Relaxed structures: P-43m Cu3TaSe4(110) on Fd-3m ZnGa2O4(110)

1 cell of Cu3TaSe4(110) on 1 of ZnGa2O4(110), with [001] along [1-10]; the film is strained by +4.7% and +4.7% in the plane and −3.0% along its normal. The learned potential PET-MAD placed the film on the substrate, for up to three pairs of terminations. DFT then relaxed up to 6 Å on each side of the interface, with the rest of the substrate held and the rest of the film rigid, and the same atoms of each slab alone.

The strained slab of P-43m Cu3TaSe4(110) alone (15 Cu, 20 Se and 5 Ta atoms), relaxed in r2SCAN+rVV10:
40
Lattice="5.8848 0 0 0 8.3223 0 0 0 33.6" pbc="T T F"
Se 5.663 5.292 7.15
Cu 4.351 7.158 7.531
Se 2.697 3.192 9.024
Cu 1.205 5.144 9.141
Ta 4.147 5.113 9.086
Se 2.689 7.152 9.155
Se 5.556 0.949 10.972
Cu 4.133 3.021 10.983
Cu 4.218 7.161 11.045
Se 5.558 5.078 11.085
Ta 4.114 0.947 12.942
Cu 1.179 0.951 12.942
Se 2.684 2.929 12.941
Se 2.676 7.291 12.943
Se 5.564 5.108 14.831
Se 5.563 0.948 14.909
Cu 4.183 3.027 14.871
Cu 4.184 7.188 14.868
Se 2.676 3.13 16.799
Cu 1.179 5.112 16.798
Ta 4.114 5.108 16.797
Se 2.684 7.09 16.797
Se 5.564 0.947 18.687
Cu 4.184 3.027 18.724
Cu 4.183 7.188 18.727
Se 5.563 5.109 18.765
Ta 4.114 0.947 20.653
Cu 1.179 0.951 20.654
Se 2.684 2.929 20.652
Se 2.676 7.291 20.655
Se 5.54 5.071 22.534
Cu 4.235 7.167 22.542
Se 5.559 0.948 22.623
Cu 4.129 3.003 22.604
Cu 1.203 5.137 24.443
Se 2.687 7.141 24.426
Ta 4.134 5.101 24.534
Se 2.683 3.182 24.559
Cu 4.384 7.209 26.014
Se 5.677 5.347 26.445
